Relaxed point defects in Ga3AlN4 (Pm)

Each is one defect in a periodic cell, named by the atoms that it adds and removes. Nearby atoms may have rearranged, and its site needn't be the most stable one. Unless it was free, the lattice is the bulk crystal's, which may come from another functional.

One interstitial Cu atom (Al8CuGa24N32, charge +1), relaxed in r2SCAN:
65
Lattice="-5.1353 6.3268 -5.4771 -5.1353 -6.3268 -5.4771 -5.1427 6.3268 5.4768" pbc="T T T"
N -8.305 -1.583 -8.261
N -8.319 1.546 -8.282
Ga -10.269 1.576 -8.236
Ga -7.603 3.053 -7.38
Ga -7.689 -3.148 -7.307
Ga -7.689 -0.017 -7.307
N -10.898 3.158 -7.315
Cu -8.882 4.746 -6.448
Ga -10.262 -0.007 -5.479
Ga -15.394 6.329 -5.466
N -8.304 0 -5.448
Ga -10.348 3.112 -5.439
N -8.289 3.137 -5.402
N -13.435 6.324 -5.445
N -8.288 6.352 -5.401
N -5.805 -4.743 -4.579
Al -7.721 -1.582 -4.594
N -5.834 -1.582 -4.632
N -10.969 1.549 -4.559
Al -7.691 1.557 -4.566
N -5.805 1.578 -4.579
Al -12.857 4.745 -4.57
N -10.965 4.744 -4.558
N -5.773 4.744 -4.56
Al -7.626 4.745 -4.462
N -3.169 -1.583 -2.857
N -8.308 -1.583 -2.802
Ga -5.222 -1.583 -2.845
Ga -10.24 1.592 -2.761
N -8.304 1.582 -2.791
Ga -5.134 1.585 -2.759
N -3.184 1.615 -2.805
Ga -10.241 7.897 -2.76
N -8.304 7.907 -2.79
Ga -10.261 4.745 -2.748
N -8.311 4.745 -2.747
Ga -5.108 4.744 -2.736
Ga -2.467 0.109 -1.902
Ga -7.719 -0.004 -1.835
N -5.763 0.003 -1.838
N -10.886 3.158 -1.841
Ga -7.69 3.152 -1.82
N -5.745 3.161 -1.829
N -10.885 6.331 -1.84
Ga -7.69 6.337 -1.821
N -5.745 6.327 -1.829
N -10.847 9.486 -1.833
Ga -7.719 9.492 -1.834
Ga -5.213 0.05 0.038
Ga -10.265 3.154 -0.016
N -8.308 3.157 0.03
Ga -5.127 3.169 -0.002
N -3.168 3.162 0.03
Ga -10.265 6.334 -0.016
N -8.308 6.332 0.03
Ga -10.258 9.486 0.011
N -8.299 9.492 0.032
Al -7.722 1.581 0.89
N -5.834 1.613 0.919
Al -2.556 1.605 0.911
Al -7.699 4.744 0.86
N -5.813 4.744 0.895
Al -7.722 7.908 0.89
Ga -5.119 4.744 2.703
N -5.711 6.33 3.643

One interstitial Cu atom (Al8CuGa24N32, charge +3, atomic moments summing to 1.7 μB), loosely relaxed in r2SCAN:
65
Lattice="-5.1353 6.3268 -5.4771 -5.1353 -6.3268 -5.4771 -5.1427 6.3268 5.4768" pbc="T T T"
N -8.323 -1.584 -8.292
Ga -10.285 1.588 -8.252
N -8.315 1.586 -8.29
Ga -7.684 -3.165 -7.352
Ga -7.715 -0.015 -7.328
Ga -12.833 3.161 -7.323
N -10.885 3.162 -7.309
Ga -7.854 3.161 -7.183
Ga -10.252 0.035 -5.507
N -8.314 -0.003 -5.459
Ga -5.164 0.007 -5.495
Ga -10.311 3.161 -5.465
Ga -5.127 3.161 -5.459
N -13.487 6.262 -5.501
Ga -10.252 6.288 -5.507
N -8.314 6.326 -5.459
N -8.356 3.162 -5.38
N -5.805 -4.751 -4.59
Al -7.691 -1.583 -4.608
N -5.804 -1.58 -4.59
N -10.973 1.567 -4.579
Al -7.724 1.57 -4.564
N -5.837 1.586 -4.608
Al -12.865 4.728 -4.598
N -5.836 4.738 -4.608
N -10.973 4.755 -4.579
Al -7.724 4.754 -4.564
N -8.284 -1.584 -2.819
Ga -5.15 -1.59 -2.775
N -3.18 -1.59 -2.813
Ga -10.265 1.594 -2.768
N -8.324 1.574 -2.788
Ga -5.124 1.575 -2.799
N -3.187 1.581 -2.815
Ga -10.265 4.729 -2.768
N -8.324 4.75 -2.787
Ga -5.124 4.747 -2.799
N -8.285 7.908 -2.819
Ga -10.173 7.798 -2.72
Ga -7.691 -0.001 -1.859
Ga -2.58 0.01 -1.851
Ga -7.713 3.161 -1.854
N -5.764 3.161 -1.89
Ga -7.692 6.325 -1.86
N -10.91 9.488 -1.861
N -5.747 0.01 -1.846
N -10.884 3.162 -1.845
N -10.914 6.301 -1.845
N -5.747 6.314 -1.846
Ga -5.037 3.161 -0.148
Ga -0.028 -0.01 -0.017
Ga -10.288 3.16 -0.012
N -8.303 3.163 0.032
N -3.14 3.162 -0.001
N -8.353 6.389 -0.025
N -8.325 9.488 0.003
Al -7.836 1.472 0.816
Al -7.84 4.852 0.815
N -5.849 1.585 0.876
Al -2.557 1.579 0.869
N -5.85 4.738 0.875
Al -7.729 7.922 0.88
Cu -6.563 3.166 1.82
Ga -5.036 4.851 2.762
N -5.779 6.349 3.632

One interstitial Cu atom (Al8CuGa24N32, charge -1), loosely relaxed in r2SCAN:
65
Lattice="-5.1353 6.3268 -5.4771 -5.1353 -6.3268 -5.4771 -5.1427 6.3268 5.4768" pbc="T T T"
N -8.411 1.349 -8.433
N -8.291 -1.614 -8.26
Ga -10.339 1.524 -8.272
Ga -7.695 -0.007 -7.32
N -10.913 3.154 -7.332
Ga -7.267 3.792 -6.733
Ga -10.263 0.008 -5.489
N -8.31 0 -5.461
Ga -10.261 3.145 -5.496
N -13.456 6.254 -5.497
N -8.369 6.393 -5.383
N -8.359 3.106 -5.225
N -5.884 -1.598 -4.672
N -5.848 -4.756 -4.629
Al -7.743 -1.593 -4.63
Al -7.689 1.543 -4.551
N -5.791 1.55 -4.565
N -10.957 1.564 -4.595
Al -12.828 4.733 -4.565
N -10.951 4.737 -4.59
Al -7.714 4.79 -4.567
N -5.786 4.734 -4.538
N -3.419 -1.299 -3.149
Cu -3.286 -3.154 -3.033
N -8.295 -1.594 -2.834
Ga -5.274 -1.54 -2.828
N -3.15 1.535 -2.769
Ga -10.243 1.593 -2.795
N -8.297 1.556 -2.782
Ga -10.266 4.738 -2.779
N -8.318 4.757 -2.785
Ga -10.271 7.881 -2.783
N -8.307 7.922 -2.829
Ga -5.091 1.543 -2.745
Ga -5.097 4.733 -2.739
Ga -7.73 -0.023 -1.854
Ga -2.561 3.122 -1.85
N -10.889 3.158 -1.871
Ga -7.689 3.154 -1.891
N -10.896 6.315 -1.856
Ga -7.706 6.353 -1.895
Ga -2.539 -0.156 -1.789
N -5.799 0.004 -1.82
N -5.745 3.142 -1.849
N -5.771 6.296 -1.83
N -10.657 9.444 -1.789
Ga -7.743 9.479 -1.827
N -8.307 6.392 -0.081
Ga -5.147 -0.006 -0.005
Ga -10.291 3.149 -0.044
N -8.314 3.144 -0.025
Ga -5.157 3.149 -0.013
N -3.202 3.169 0.002
Ga -10.262 6.313 -0.026
Ga -10.172 9.459 0.08
N -8.248 9.476 0.074
Al -7.707 4.82 0.731
Al -7.711 1.492 0.801
N -5.844 1.576 0.883
Al -2.597 1.614 0.873
N -5.824 4.745 0.877
Al -7.695 7.879 0.919
Ga -5.113 4.745 2.705
N -5.698 6.358 3.599
Ga -5.151 6.301 5.447

One interstitial Cu atom (Al8CuGa24N32, atomic moments summing to 0.7 μB), relaxed in r2SCAN:
65
Lattice="-5.1353 6.3268 -5.4771 -5.1353 -6.3268 -5.4771 -5.1427 6.3268 5.4768" pbc="T T T"
N -8.311 -1.582 -8.256
N -8.319 1.54 -8.286
Ga -10.27 1.577 -8.235
Ga -7.604 3.056 -7.383
Ga -7.688 -3.148 -7.306
Ga -7.688 -0.016 -7.306
N -10.913 3.149 -7.318
Cu -8.876 4.745 -6.445
Ga -10.258 -0.002 -5.482
Ga -15.399 6.33 -5.469
N -8.301 -0.001 -5.443
Ga -10.344 3.125 -5.445
N -8.281 3.134 -5.388
N -13.442 6.322 -5.44
N -8.28 6.355 -5.387
N -5.803 -4.74 -4.581
Al -7.715 -1.582 -4.589
N -5.831 -1.583 -4.628
N -10.971 1.555 -4.566
Al -7.686 1.557 -4.565
N -5.803 1.576 -4.581
Al -12.864 4.745 -4.563
N -5.775 4.745 -4.56
N -10.981 4.745 -4.543
Al -7.627 4.744 -4.458
N -3.154 -1.583 -2.873
N -8.314 -1.583 -2.805
Ga -5.208 -1.583 -2.832
Ga -10.243 1.596 -2.765
N -8.31 1.584 -2.796
Ga -5.134 1.584 -2.758
N -3.184 1.621 -2.809
Ga -10.244 7.893 -2.763
N -8.31 7.905 -2.796
Ga -10.263 4.745 -2.745
N -8.313 4.745 -2.743
Ga -5.11 4.745 -2.735
Ga -2.468 0.105 -1.907
Ga -7.725 -0.002 -1.835
N -5.777 0.012 -1.84
Ga -7.69 3.148 -1.824
N -10.886 3.158 -1.834
N -5.747 3.162 -1.829
N -10.886 6.331 -1.833
Ga -7.69 6.341 -1.824
N -5.746 6.327 -1.829
N -10.844 9.484 -1.837
Ga -7.726 9.49 -1.835
Ga -5.208 0.037 0.033
Ga -10.261 3.156 -0.012
N -8.305 3.156 0.03
Ga -5.123 3.164 -0.005
N -3.166 3.163 0.034
Ga -10.261 6.332 -0.011
N -8.304 6.332 0.03
Ga -10.264 9.485 0.008
N -8.306 9.494 0.037
Al -7.72 1.577 0.889
N -5.835 1.608 0.912
Al -2.55 1.606 0.912
Al -7.689 4.744 0.852
N -5.805 4.744 0.883
Al -7.72 7.912 0.889
Ga -5.124 4.744 2.699
N -5.709 6.333 3.64

One interstitial Cu atom (Al8CuGa24N32, charge +2, atomic moments summing to 0.8 μB), relaxed in r2SCAN:
65
Lattice="-5.1353 6.3268 -5.4771 -5.1353 -6.3268 -5.4771 -5.1427 6.3268 5.4768" pbc="T T T"
N -8.321 -1.58 -8.264
N -8.341 1.548 -8.284
Ga -10.292 1.572 -8.24
Ga -7.597 3.026 -7.373
Ga -7.707 -3.142 -7.307
Ga -7.708 -0.018 -7.306
N -10.905 3.165 -7.317
Cu -8.892 4.745 -6.454
N -8.327 0.011 -5.451
Ga -15.396 6.328 -5.466
Ga -10.383 3.104 -5.436
N -8.312 3.166 -5.416
N -13.443 6.326 -5.447
N -8.312 6.325 -5.419
N -5.827 -4.747 -4.584
Al -7.743 -1.58 -4.6
N -5.859 -1.58 -4.645
N -10.987 1.546 -4.555
Al -7.71 1.562 -4.561
N -5.828 1.586 -4.583
Al -12.868 4.747 -4.571
N -10.973 4.747 -4.565
N -5.779 4.746 -4.558
Al -7.622 4.747 -4.437
Ga -5.262 -1.58 -2.862
N -8.32 -1.58 -2.805
N -3.2 -1.579 -2.836
Ga -10.251 1.595 -2.764
N -8.318 1.589 -2.788
Ga -5.159 1.592 -2.763
N -3.207 1.618 -2.807
Ga -10.281 4.747 -2.753
Ga -10.25 7.897 -2.764
N -8.317 7.904 -2.792
N -8.334 4.746 -2.741
Ga -5.121 4.746 -2.732
Ga -2.461 0.142 -1.896
Ga -7.734 -0.001 -1.834
N -5.773 0.002 -1.84
N -10.906 3.159 -1.845
Ga -7.711 3.157 -1.808
N -5.767 3.165 -1.827
N -10.907 6.335 -1.845
Ga -7.711 6.337 -1.809
N -5.768 6.328 -1.827
N -10.854 9.488 -1.833
Ga -7.733 9.495 -1.835
Ga -5.247 0.062 0.04
Ga -10.287 3.153 -0.024
N -8.333 3.16 0.041
Ga -5.149 3.174 -0.003
N -3.191 3.156 0.025
Ga -10.288 6.339 -0.024
N -8.334 6.335 0.038
Ga -5.149 6.318 -0.003
Ga -10.261 9.489 0.011
N -8.308 9.495 0.029
Al -7.738 1.583 0.889
N -5.851 1.62 0.922
Al -2.573 1.606 0.913
Al -7.718 4.749 0.859
N -5.833 4.747 0.9
Al -7.74 7.911 0.889
Ga -5.127 4.746 2.699
N -5.719 6.332 3.644
